Relaxed structures from a DFT study of cleavage through a sheet of Pd on Fe sites in the (110) plane of Fe (Im-3m); 4.55 Pd per nm² or 1 per 4 primitive cells of the plane, neutral cell, cut between atomic planes 1.97 Å apart

They can include metastable forms, forms that only their symmetry keeps from distorting, and reference structures, such as a clean host or a free molecule. Many lattices were held, and may come from another functional. Learned potentials proposed many of the starting structures, and made any amorphous part.

A slab (27 Fe and 1 Pd atoms, net moment 61.1 μB), relaxed in PBEsol with the first 4 atoms held:
28
Lattice="4.829 0 0 -1.6097 4.5528 0 0 0 24.3" pbc="T T F"
Fe -0.805 2.276 12.164
Fe 1.61 2.276 12.164
Fe -1.61 4.552 12.164
Fe 0.805 4.552 12.164
Fe 0.805 1.138 6.283
Fe 3.219 1.138 6.284
Fe 0 3.414 6.284
Fe 2.414 3.414 6.282
Fe 0 0 8.239
Fe -0.805 2.276 8.239
Fe 1.609 2.275 8.239
Fe 0.805 4.552 8.239
Fe 0.805 1.138 10.207
Fe 3.219 1.138 10.211
Fe 0 3.414 10.211
Fe 2.414 3.414 10.207
Fe 0.805 1.138 14.116
Fe 3.219 1.138 14.135
Fe 0 3.414 14.135
Fe 2.414 3.414 14.128
Fe 0.013 0.018 16.096
Fe 1.596 2.257 16.096
Fe 4.023 2.276 16.125
Fe 0.806 4.552 16.125
Fe 0.805 1.138 18.076
Fe 3.219 1.138 18.151
Fe 0 3.414 18.151
Pd 2.414 3.414 18.175

A periodic cell of the crystal with a sheet of the guest (Fe27Pd, net moment 59.5 μB), relaxed in PBEsol with its height free:
{"group": "C2/m", "cell": {"a": 5.576, "b": 7.886, "c": 14.054, "beta": 95.69}, "sites": [["Fe", "2b", 0, 0.5, 0], ["Fe", "4e", 0.25, 0.25, 0], ["Fe", "4i", 0.0722, 0, 0.2885], ["Fe", "4i", 0.0725, 0.5, 0.2899], ["Fe", "4i", 0.1422, 0, 0.5704], ["Fe", "4i", 0.143, 0.5, 0.5704], ["Fe", "4i", 0.2059, 0.5, 0.8514], ["Fe", "4i", 0.2198, 0, 0.8514], ["Fe", "8j", 0.0364, 0.2491, 0.1454], ["Fe", "8j", 0.1075, 0.25, 0.4298], ["Fe", "8j", 0.1779, 0.25, 0.712], ["Pd", "2a", 0, 0, 0]]}
